Relaxed structures from a DFT study of W(NtBu)2(NMe2)2 adsorbed on amorphous SiO2 with 4.1 Si-CH3 per nm²

They can include metastable forms and reference structures, such as a clean host or a free molecule. Learned potentials proposed many of the starting structures, and made any amorphous part.

A slab (C24H78N4O108Si58W), relaxed in r2SCAN+rVV10 with the first 68 atoms held:
273
Lattice="16.9037 0 0 -0.0083 17.1644 0 0 0 35" pbc="T T F"
H 10.616 1.342 5
H 2.16 9.924 5
H 2.668 0.668 5.221
H 15.612 7.37 5.189
H 7.798 8.538 5.236
H 11.116 9.251 5.221
H 7.156 15.953 5.189
H 16.245 17.12 5.236
O 8.445 7.943 5.618
O 16.893 16.526 5.618
O 2.127 1.013 5.933
O 10.575 9.595 5.933
O 16.772 5.327 6.092
O 8.316 13.909 6.092
H 2.018 3.974 6.212
H 10.465 12.556 6.212
Si 10.798 1.415 6.449
Si 15.903 6.655 6.436
Si 2.342 9.997 6.449
Si 7.447 15.237 6.436
O 12.301 2.023 6.744
Si 9.534 8.569 6.654
O 3.845 10.605 6.744
Si 1.078 17.151 6.654
H 5.013 0.811 6.884
H 13.46 9.393 6.884
Si 1.007 4.649 7.027
Si 9.455 13.231 7.027
O 9.667 2.399 7.086
O 14.518 6.223 7.147
O 2.218 8.501 7.092
O 1.211 10.981 7.086
O 6.062 14.805 7.147
O 10.665 17.083 7.092
O 10.306 7.273 7.21
O 1.85 15.855 7.21
O 16.693 7.598 7.481
O 8.237 16.18 7.481
O 14.925 2.126 7.704
O 6.469 10.708 7.704
O 0.374 0.865 7.784
O 1.732 5.891 7.81
O 8.822 9.447 7.784
O 10.179 14.474 7.81
O 10.386 4.781 7.875
O 1.93 13.363 7.875
Si 13.327 1.973 8
O 0.263 3.551 7.951
Si 1.32 7.47 7.968
Si 4.871 10.555 8
O 8.71 12.133 7.951
Si 9.767 16.052 7.968
Si 16.445 2.143 8.301
Si 9.608 3.451 8.312
Si 10.825 6.255 8.346
Si 7.989 10.725 8.301
Si 1.152 12.034 8.312
Si 2.369 14.837 8.346
O 13.062 0.506 8.647
O 4.606 9.089 8.647
O 8.096 3.811 8.835
O 16.543 12.393 8.835
O 12.956 3.131 9.101
O 4.5 11.713 9.101
O 10.351 2.717 9.562
O 1.894 11.3 9.562
O 10.039 6.651 9.685
O 1.583 15.233 9.685
Si 5.167 0.886 8.333
Si 13.62 9.468 8.335
O 6.295 2.012 8.483
O 14.754 10.589 8.478
O 12.414 6.216 8.658
Si 14.001 6.534 8.666
O 3.958 14.798 8.659
Si 5.545 15.116 8.666
O 14.18 8.099 8.986
O 5.72 16.683 8.987
O 3.823 1.277 9.157
O 12.285 9.864 9.17
O 1.288 7.89 9.528
O 9.732 16.47 9.529
Si 7.007 2.908 9.593
Si 15.458 11.484 9.594
O 14.885 5.784 9.816
O 6.435 14.368 9.814
O 16.462 1.983 9.901
O 8.02 10.566 9.901
Si 13.228 0.084 10.204
Si 4.774 8.67 10.203
O 5.857 3.79 10.325
O 14.303 12.35 10.337
O 6.213 8.01 10.434
O 14.656 16.585 10.438
O 7.914 1.983 10.584
O 2.078 2.538 10.568
O 16.368 10.562 10.584
O 10.544 11.118 10.584
Si 3.266 1.438 10.672
Si 13.142 2.976 10.712
O 3.572 7.737 10.717
Si 11.73 10.012 10.688
Si 4.693 11.561 10.711
O 12.015 16.319 10.716
O 0.103 4.363 10.824
O 8.562 12.945 10.819
Si 9.477 2.347 10.916
Si 0.523 2.781 10.932
Si 1.025 10.927 10.918
Si 8.985 11.364 10.932
Si 15.47 4.879 11.03
Si 2.001 8.066 10.965
Si 7.024 13.461 11.024
Si 10.444 16.65 10.967
O 13.134 1.422 11.093
O 14.6 3.529 11.069
Si 10.098 7.367 11.128
O 4.681 10.007 11.093
O 6.154 12.111 11.06
Si 1.643 15.947 11.13
O 11.232 8.545 11.213
O 2.769 17.136 11.213
O 8.688 8.093 11.344
O 0.227 16.66 11.355
O 10.174 1.011 11.513
O 1.724 9.591 11.514
O 4.423 2.071 11.654
O 12.115 3.677 11.745
Si 7.149 7.869 11.74
O 12.891 10.621 11.682
O 3.671 12.266 11.745
Si 15.59 16.444 11.747
Si 5.2 3.51 11.787
Si 13.665 12.061 11.807
O 0.927 12.246 11.85
O 9.372 3.664 11.851
O 1.47 7.039 12.071
O 9.915 15.631 12.082
O 10.259 6.202 12.248
O 6.923 6.329 12.176
O 1.823 14.782 12.248
O 15.356 14.906 12.19
O 0.338 2.172 12.405
O 4.186 4.616 12.412
O 8.792 10.757 12.405
O 12.649 13.16 12.443
O 15.333 5.469 12.541
O 6.886 14.052 12.536
O 6.488 3.671 12.79
O 14.962 12.239 12.795
O 15.277 0.433 12.859
Si 9.712 4.828 12.931
O 6.83 9.015 12.86
Si 1.27 13.409 12.931
H 1.91 4.202 13.163
H 10.376 12.771 13.16
H 0.251 4.631 13.299
Si 6.906 5.178 13.314
H 8.722 13.228 13.28
Si 15.366 13.748 13.322
Si 12.172 3.58 13.407
Si 3.729 12.164 13.407
Si 16.152 1.682 13.502
Si 7.701 10.268 13.499
H 5.3 1.001 13.58
Si 1.709 6.571 13.626
Si 10.185 15.149 13.628
H 11.419 1.312 13.733
H 13.175 1.323 13.714
H 2.992 9.89 13.713
H 4.747 9.914 13.708
C 9.681 13.377 13.742
H 6.147 16.627 13.667
O 15.281 3.016 13.845
C 1.212 4.799 13.751
O 6.824 11.598 13.833
O 10.796 4.24 13.944
O 13.281 4.622 13.93
Si 14.89 4.609 13.895
O 8.412 5.106 13.866
O 2.35 12.816 13.947
O 4.834 13.213 13.929
Si 6.445 13.195 13.893
O 16.875 13.693 13.864
Si 4.226 5.182 13.985
O 3.315 6.524 14.011
C 3.866 10.451 14.047
Si 12.69 13.758 14.001
O 11.798 15.111 13.985
C 12.3 1.869 14.055
C 5.911 0.373 14.236
O 5.764 5.622 14.365
O 14.233 14.172 14.389
H 3.298 0.184 14.509
H 6.833 0.903 14.467
H 16.721 7.896 14.454
H 9.763 0.188 14.593
H 1.335 8.778 14.599
H 3.964 15.71 14.598
H 8.302 16.364 14.649
C 0.871 7.798 14.722
H 0.706 0.197 14.79
H 3.075 3.117 14.807
H 1.21 4.417 14.77
H 9.203 8.828 14.785
H 11.555 11.696 14.84
H 9.659 12.992 14.76
C 9.383 16.343 14.778
C 0.083 1.066 15.016
C 8.536 9.661 15.019
H 12.3 1.902 15.148
H 3.86 10.477 15.14
C 3.866 16.658 15.144
C 3.814 3.826 15.177
C 12.242 12.445 15.231
H 8.712 2.635 15.373
H 4.726 3.266 15.402
N 5.179 0.06 15.451
H 0.722 1.831 15.46
C 15.402 5.42 15.463
H 14.971 6.422 15.504
H 9.127 10.45 15.488
H 13.162 11.939 15.529
C 6.964 13.984 15.464
H 16.468 5.496 15.645
H 8.03 14.115 15.614
H 6.476 14.957 15.571
H 7.803 9.306 15.746
H 16.254 0.761 15.767
H 0.939 7.528 15.777
H 9.598 16.095 15.82
H 3.452 4.233 16.125
H 11.802 12.876 16.133
H 3.299 16.473 16.056
H 6.792 4.1 16.209
H 14.955 4.843 16.277
H 6.582 13.35 16.27
C 9.108 2.629 16.39
H 9.665 1.702 16.54
H 9.792 3.474 16.487
N 7.076 1.62 17.198
C 7.212 4.048 17.212
W 5.74 0.475 17.29
H 2.24 2.421 17.301
H 7.886 4.899 17.342
C 7.966 2.731 17.407
H 1.655 0.88 17.941
H 6.397 4.128 17.933
H 8.465 16.492 17.93
H 8.085 14.761 18.055
N 4.298 0.98 18.184
C 2.055 1.857 18.217
N 6.438 16.067 18.24
C 7.84 15.761 18.44
H 4.114 3.651 18.459
H 5.74 14.101 18.551
H 1.306 2.387 18.812
C 8.526 2.654 18.832
H 4.533 15.376 18.791
C 5.582 15.12 18.929
C 3.363 1.696 19.001
H 9.05 1.708 18.984
H 9.226 3.473 19.011
C 3.925 3.073 19.365
H 8.092 15.771 19.51
H 7.715 2.719 19.559
H 4.869 2.963 19.902
H 3.224 3.627 19.995
H 5.796 15.11 20.008
H 2.698 17.064 20.022
C 3.108 0.882 20.275
H 4.041 0.74 20.823
H 2.393 1.393 20.924

A slab (C24H78N4O108Si58W), relaxed in r2SCAN+rVV10 with the first 68 atoms held:
273
Lattice="16.9037 0 0 -0.0083 17.1644 0 0 0 35" pbc="T T F"
H 10.616 1.342 5
H 2.16 9.924 5
H 2.668 0.668 5.221
H 15.612 7.37 5.189
H 7.798 8.538 5.236
H 11.116 9.251 5.221
H 7.156 15.953 5.189
H 16.245 17.12 5.236
O 8.445 7.943 5.618
O 16.893 16.526 5.618
O 2.127 1.013 5.933
O 10.575 9.595 5.933
O 16.772 5.327 6.092
O 8.316 13.909 6.092
H 2.018 3.974 6.212
H 10.465 12.556 6.212
Si 10.798 1.415 6.449
Si 15.903 6.655 6.436
Si 2.342 9.997 6.449
Si 7.447 15.237 6.436
O 12.301 2.023 6.744
Si 9.534 8.569 6.654
O 3.845 10.605 6.744
Si 1.078 17.151 6.654
H 5.013 0.811 6.884
H 13.46 9.393 6.884
Si 1.007 4.649 7.027
Si 9.455 13.231 7.027
O 9.667 2.399 7.086
O 14.518 6.223 7.147
O 2.218 8.501 7.092
O 1.211 10.981 7.086
O 6.062 14.805 7.147
O 10.665 17.083 7.092
O 10.306 7.273 7.21
O 1.85 15.855 7.21
O 16.693 7.598 7.481
O 8.237 16.18 7.481
O 14.925 2.126 7.704
O 6.469 10.708 7.704
O 0.374 0.865 7.784
O 1.732 5.891 7.81
O 8.822 9.447 7.784
O 10.179 14.474 7.81
O 10.386 4.781 7.875
O 1.93 13.363 7.875
Si 13.327 1.973 8
O 0.263 3.551 7.951
Si 1.32 7.47 7.968
Si 4.871 10.555 8
O 8.71 12.133 7.951
Si 9.767 16.052 7.968
Si 16.445 2.143 8.301
Si 9.608 3.451 8.312
Si 10.825 6.255 8.346
Si 7.989 10.725 8.301
Si 1.152 12.034 8.312
Si 2.369 14.837 8.346
O 13.062 0.506 8.647
O 4.606 9.089 8.647
O 8.096 3.811 8.835
O 16.543 12.393 8.835
O 12.956 3.131 9.101
O 4.5 11.713 9.101
O 10.351 2.717 9.562
O 1.894 11.3 9.562
O 10.039 6.651 9.685
O 1.583 15.233 9.685
Si 5.17 0.886 8.335
Si 13.619 9.471 8.333
O 6.301 2.01 8.478
O 14.75 10.594 8.478
O 12.414 6.217 8.659
Si 14 6.536 8.665
O 3.958 14.798 8.658
Si 5.545 15.116 8.666
O 14.177 8.102 8.986
O 5.723 16.682 8.986
O 3.833 1.28 9.17
O 12.281 9.868 9.163
O 1.285 7.89 9.527
O 9.736 16.472 9.528
Si 7.009 2.904 9.593
Si 15.455 11.488 9.594
O 14.888 5.786 9.811
O 6.431 14.364 9.814
O 16.475 1.988 9.902
O 8.02 10.564 9.901
Si 13.232 0.089 10.205
Si 4.774 8.669 10.203
O 5.854 3.769 10.338
O 14.297 12.356 10.334
O 6.213 8.011 10.439
O 14.663 16.597 10.446
O 7.919 1.977 10.58
O 2.093 2.538 10.584
O 16.363 10.563 10.583
O 10.543 11.125 10.579
Si 3.277 1.431 10.687
Si 13.146 2.981 10.711
O 3.571 7.736 10.713
Si 11.726 10.018 10.68
Si 4.69 11.56 10.711
O 12.022 16.32 10.715
O 0.109 4.37 10.823
O 8.558 12.945 10.82
Si 9.479 2.343 10.915
Si 0.535 2.789 10.934
Si 1.022 10.928 10.916
Si 8.984 11.365 10.931
Si 15.475 4.885 11.026
Si 2 8.068 10.963
Si 7.02 13.458 11.025
Si 10.45 16.649 10.964
O 13.135 1.427 11.093
O 14.605 3.534 11.068
Si 10.098 7.364 11.129
O 4.676 10.006 11.093
O 6.151 12.107 11.065
Si 1.641 15.944 11.132
O 11.225 8.55 11.201
O 2.769 17.129 11.213
O 8.684 8.075 11.362
O 0.228 16.661 11.365
O 10.179 1.009 11.514
O 1.722 9.592 11.512
O 4.439 2.04 11.681
O 12.119 3.683 11.742
O 12.888 10.625 11.675
O 3.667 12.266 11.744
Si 5.211 3.481 11.807
O 9.376 3.665 11.843
Si 7.141 7.866 11.751
Si 13.658 12.069 11.804
O 0.92 12.245 11.849
Si 15.59 16.461 11.761
O 1.472 7.044 12.074
O 9.925 15.622 12.073
O 10.28 6.198 12.246
O 6.896 6.33 12.194
O 1.816 14.776 12.247
O 15.339 14.93 12.219
O 0.343 2.192 12.411
O 4.194 4.577 12.446
O 8.796 10.754 12.402
O 15.33 5.489 12.531
O 12.638 13.158 12.455
O 6.882 14.049 12.537
O 6.509 3.659 12.794
O 14.959 12.25 12.786
O 15.285 0.459 12.867
Si 9.721 4.824 12.924
O 6.827 9.021 12.864
Si 1.264 13.404 12.933
H 1.902 4.212 13.209
H 10.373 12.778 13.173
H 0.255 4.695 13.304
Si 6.911 5.168 13.322
H 8.718 13.232 13.269
Si 15.357 13.755 13.332
Si 12.18 3.585 13.403
Si 3.725 12.159 13.406
Si 16.154 1.714 13.509
Si 7.71 10.267 13.503
Si 1.742 6.598 13.63
H 12.723 7.627 13.614
Si 10.177 15.155 13.625
H 11.457 1.309 13.727
H 13.212 1.343 13.716
H 3.012 9.872 13.683
H 4.765 9.922 13.719
C 9.67 13.384 13.745
O 15.285 3.05 13.848
C 1.211 4.836 13.776
O 10.795 4.226 13.944
O 13.275 4.645 13.919
Si 14.886 4.644 13.894
O 8.423 5.114 13.855
H 11.748 9.082 13.858
O 6.845 11.602 13.851
O 2.344 12.806 13.946
O 4.834 13.2 13.932
Si 6.443 13.193 13.894
O 16.869 13.691 13.865
Si 4.236 5.18 14.002
O 3.355 6.54 13.982
C 3.869 10.444 14.04
Si 12.674 13.753 14.016
O 11.786 15.112 14
C 12.329 1.877 14.054
H 14.749 8.658 14.075
O 5.78 5.587 14.393
C 12.199 8.224 14.375
H 14.04 10.245 14.357
O 14.22 14.155 14.404
H 1.325 8.84 14.511
H 8.288 16.478 14.466
H 9.815 0.196 14.605
H 16.777 7.853 14.623
C 0.956 7.838 14.743
C 9.343 16.38 14.728
H 0.745 0.269 14.799
H 1.174 4.466 14.799
H 11.405 7.613 14.802
H 9.135 8.748 14.796
C 14.294 9.296 14.847
H 11.623 11.632 14.823
H 9.635 12.996 14.761
H 3.075 3.137 14.855
C 0.083 1.107 15.029
C 8.556 9.65 15.012
H 12.326 1.913 15.146
H 3.836 10.463 15.132
C 3.779 3.874 15.236
C 12.194 12.456 15.253
N 13.124 8.652 15.411
H 9.24 10.4 15.413
H 0.677 1.894 15.496
H 4.695 3.353 15.522
C 15.375 5.475 15.457
H 14.857 6.437 15.527
C 6.953 14.014 15.458
H 6.515 15.013 15.495
H 16.436 5.636 15.613
H 15.036 9.498 15.621
H 8.019 14.1 15.636
H 13.101 12.037 15.693
H 16.252 0.758 15.759
H 1.183 7.637 15.791
H 7.832 9.399 15.79
H 9.416 16.108 15.782
H 9.832 5.921 15.996
H 3.359 4.313 16.144
H 11.606 12.88 16.069
H 14.995 4.858 16.276
H 6.513 13.438 16.276
H 12.088 4.841 16.395
C 9.634 5.897 17.067
H 9.093 4.974 17.29
H 8.996 6.745 17.324
W 12.749 8.522 17.337
C 11.847 4.783 17.458
N 11.611 7.19 17.521
H 16.588 7.191 17.497
H 11.343 3.833 17.654
H 9.918 9.449 17.746
H 10.112 11.211 17.681
C 10.948 5.96 17.854
H 16.89 8.876 17.947
H 12.776 4.813 18.031
N 11.876 10.123 18.081
N 14.296 8.384 18.186
C 10.441 10.293 18.191
C 16.651 7.884 18.336
H 12.314 12.177 18.291
H 13.664 11.078 18.626
H 14.9 5.818 18.731
C 12.589 11.208 18.729
H 0.555 7.563 18.999
C 15.313 7.911 19.082
H 10.137 10.378 19.244
C 10.662 5.929 19.358
H 10.139 5.009 19.63
C 14.97 6.503 19.577
H 10.042 6.78 19.642
H 12.344 11.251 19.8
H 11.596 5.98 19.921
H 15.648 9.882 19.926
H 14.009 6.51 20.093
H 15.736 6.135 20.264
C 15.397 8.877 20.271
H 14.437 8.92 20.788
H 16.164 8.551 20.977

A slab (C24H78N4O108Si58W), relaxed in r2SCAN+rVV10 with the first 68 atoms held:
273
Lattice="16.9037 0 0 -0.0083 17.1644 0 0 0 35" pbc="T T F"
H 10.616 1.342 5
H 2.16 9.924 5
H 2.668 0.668 5.221
H 15.612 7.37 5.189
H 7.798 8.538 5.236
H 11.116 9.251 5.221
H 7.156 15.953 5.189
H 16.245 17.12 5.236
O 8.445 7.943 5.618
O 16.893 16.526 5.618
O 2.127 1.013 5.933
O 10.575 9.595 5.933
O 16.772 5.327 6.092
O 8.316 13.909 6.092
H 2.018 3.974 6.212
H 10.465 12.556 6.212
Si 10.798 1.415 6.449
Si 15.903 6.655 6.436
Si 2.342 9.997 6.449
Si 7.447 15.237 6.436
O 12.301 2.023 6.744
Si 9.534 8.569 6.654
O 3.845 10.605 6.744
Si 1.078 17.151 6.654
H 5.013 0.811 6.884
H 13.46 9.393 6.884
Si 1.007 4.649 7.027
Si 9.455 13.231 7.027
O 9.667 2.399 7.086
O 14.518 6.223 7.147
O 2.218 8.501 7.092
O 1.211 10.981 7.086
O 6.062 14.805 7.147
O 10.665 17.083 7.092
O 10.306 7.273 7.21
O 1.85 15.855 7.21
O 16.693 7.598 7.481
O 8.237 16.18 7.481
O 14.925 2.126 7.704
O 6.469 10.708 7.704
O 0.374 0.865 7.784
O 1.732 5.891 7.81
O 8.822 9.447 7.784
O 10.179 14.474 7.81
O 10.386 4.781 7.875
O 1.93 13.363 7.875
Si 13.327 1.973 8
O 0.263 3.551 7.951
Si 1.32 7.47 7.968
Si 4.871 10.555 8
O 8.71 12.133 7.951
Si 9.767 16.052 7.968
Si 16.445 2.143 8.301
Si 9.608 3.451 8.312
Si 10.825 6.255 8.346
Si 7.989 10.725 8.301
Si 1.152 12.034 8.312
Si 2.369 14.837 8.346
O 13.062 0.506 8.647
O 4.606 9.089 8.647
O 8.096 3.811 8.835
O 16.543 12.393 8.835
O 12.956 3.131 9.101
O 4.5 11.713 9.101
O 10.351 2.717 9.562
O 1.894 11.3 9.562
O 10.039 6.651 9.685
O 1.583 15.233 9.685
Si 5.17 0.887 8.335
Si 13.619 9.471 8.333
O 6.301 2.01 8.478
O 14.75 10.594 8.479
O 12.414 6.217 8.659
Si 14 6.536 8.665
O 3.958 14.798 8.658
Si 5.545 15.116 8.666
O 14.177 8.102 8.986
O 5.723 16.682 8.986
O 3.833 1.28 9.17
O 12.281 9.868 9.164
O 1.285 7.89 9.527
O 9.735 16.472 9.528
Si 7.009 2.904 9.593
Si 15.455 11.488 9.594
O 14.888 5.785 9.81
O 6.431 14.364 9.813
O 16.475 1.988 9.902
O 8.02 10.564 9.901
Si 13.232 0.088 10.205
Si 4.774 8.669 10.203
O 5.854 3.769 10.338
O 14.298 12.357 10.335
O 6.214 8.01 10.438
O 14.663 16.597 10.446
O 7.918 1.977 10.58
O 2.094 2.539 10.584
O 16.363 10.563 10.583
O 10.543 11.125 10.58
Si 3.277 1.431 10.687
Si 13.147 2.981 10.711
O 3.571 7.736 10.713
Si 11.726 10.018 10.68
Si 4.69 11.56 10.711
O 12.022 16.319 10.715
O 0.11 4.37 10.823
O 8.558 12.945 10.82
Si 9.479 2.343 10.915
Si 0.535 2.789 10.934
Si 1.022 10.928 10.916
Si 8.984 11.365 10.931
Si 15.475 4.885 11.026
Si 2.001 8.068 10.963
Si 7.02 13.459 11.025
Si 10.45 16.649 10.964
O 13.135 1.426 11.093
O 14.605 3.534 11.068
Si 10.099 7.364 11.129
O 4.677 10.006 11.093
O 6.151 12.107 11.065
Si 1.641 15.944 11.132
O 11.225 8.55 11.201
O 2.769 17.129 11.213
O 8.684 8.074 11.363
O 0.228 16.661 11.365
O 10.179 1.009 11.514
O 1.722 9.592 11.511
O 4.439 2.04 11.681
O 12.119 3.682 11.742
O 12.888 10.625 11.675
O 3.667 12.266 11.744
Si 5.212 3.481 11.807
O 9.375 3.664 11.842
Si 7.141 7.866 11.751
Si 13.658 12.07 11.805
O 0.92 12.244 11.85
Si 15.59 16.461 11.761
O 1.474 7.044 12.073
O 9.925 15.622 12.073
O 10.282 6.197 12.245
O 6.894 6.331 12.196
O 1.816 14.776 12.247
O 15.339 14.93 12.219
O 0.343 2.192 12.411
O 4.194 4.577 12.448
O 8.796 10.754 12.403
O 15.33 5.489 12.531
O 12.638 13.158 12.455
O 6.882 14.05 12.536
O 6.51 3.659 12.794
O 14.959 12.249 12.787
O 15.286 0.46 12.867
Si 9.721 4.824 12.923
O 6.826 9.022 12.863
Si 1.264 13.404 12.933
H 1.902 4.212 13.212
H 10.373 12.778 13.174
H 0.255 4.697 13.303
Si 6.911 5.168 13.323
H 8.718 13.233 13.269
Si 15.356 13.755 13.332
Si 12.18 3.583 13.403
Si 3.725 12.16 13.406
Si 16.155 1.714 13.509
Si 7.708 10.267 13.502
Si 1.743 6.598 13.63
H 12.686 7.616 13.624
Si 10.177 15.155 13.625
H 11.46 1.307 13.725
H 13.214 1.342 13.716
H 3.012 9.873 13.685
H 4.764 9.922 13.717
C 9.67 13.384 13.746
O 15.286 3.051 13.848
C 1.21 4.837 13.778
O 6.843 11.604 13.85
O 10.795 4.225 13.943
O 13.275 4.644 13.918
Si 14.886 4.644 13.894
O 8.424 5.115 13.855
H 11.729 9.083 13.863
O 2.344 12.806 13.946
O 4.833 13.203 13.931
Si 6.443 13.195 13.893
O 16.869 13.691 13.865
Si 4.236 5.18 14.004
O 3.355 6.54 13.983
C 3.869 10.446 14.04
Si 12.673 13.753 14.016
O 11.786 15.112 14
C 12.33 1.876 14.053
H 14.724 8.637 14.07
O 5.781 5.585 14.395
C 12.172 8.222 14.383
H 14.026 10.229 14.353
O 14.219 14.156 14.405
H 1.326 8.841 14.511
H 8.289 16.48 14.466
H 9.815 0.197 14.603
H 16.777 7.855 14.619
C 0.956 7.84 14.742
C 9.343 16.381 14.727
H 0.746 0.27 14.799
H 1.17 4.468 14.8
H 11.372 7.621 14.815
H 9.12 8.743 14.804
C 14.277 9.28 14.843
H 11.625 11.631 14.822
H 9.635 12.996 14.762
H 3.073 3.138 14.855
C 0.084 1.107 15.029
C 8.552 9.652 15.014
H 12.326 1.911 15.146
H 3.839 10.465 15.133
C 3.778 3.874 15.237
C 12.194 12.455 15.253
N 13.105 8.643 15.414
H 9.245 10.398 15.409
H 0.678 1.895 15.496
H 4.693 3.352 15.523
C 15.374 5.476 15.457
H 14.844 6.432 15.531
C 6.953 14.015 15.457
H 6.516 15.015 15.492
H 16.433 5.65 15.605
H 15.023 9.477 15.613
H 8.019 14.1 15.635
H 13.102 12.038 15.694
H 16.254 0.758 15.759
H 1.18 7.637 15.79
H 7.827 9.416 15.795
H 9.417 16.11 15.782
H 9.864 5.86 16.002
H 3.357 4.313 16.144
H 11.605 12.879 16.069
H 15.007 4.853 16.278
H 6.511 13.441 16.275
H 12.132 4.811 16.401
C 9.665 5.831 17.073
H 9.138 4.9 17.292
H 9.014 6.669 17.331
W 12.738 8.503 17.341
C 11.893 4.749 17.464
N 11.623 7.153 17.529
H 16.567 7.176 17.485
H 11.403 3.792 17.66
H 10.059 11.149 17.694
H 9.892 9.384 17.755
C 10.978 5.912 17.86
H 16.886 8.864 17.906
H 12.822 4.793 18.037
N 11.84 10.088 18.088
N 14.29 8.39 18.185
C 10.403 10.235 18.201
C 16.645 7.881 18.313
H 12.243 12.15 18.29
H 13.613 11.076 18.628
C 12.535 11.188 18.732
H 14.891 5.831 18.77
H 0.555 7.564 18.97
C 15.317 7.929 19.076
H 10.099 10.313 19.255
C 10.692 5.876 19.365
H 10.181 4.949 19.636
C 14.973 6.533 19.602
H 10.06 6.719 19.65
H 12.29 11.231 19.803
H 11.625 5.939 19.928
H 15.673 9.913 19.876
H 14.017 6.555 20.127
C 15.423 8.917 20.244
H 15.744 6.175 20.289
H 14.471 8.974 20.776
H 16.199 8.601 20.945
